Relaxed crystal structures

Cd2Si2As3P (C2), relaxed in r2SCAN:
{"group": "C2", "cell": {"a": 12.241, "b": 5.881, "c": 5.841, "beta": 117.92}, "sites": [["Cd", "4c", 0.1211, 0, 0.8625], ["Si", "4c", 0.1229, 0.5128, 0.378], ["As", "2a", 0, 0.3002, 0], ["As", "4c", 0.2496, 0.7607, 0.2888], ["P", "2b", 0, 0.7113, 0.5]]}
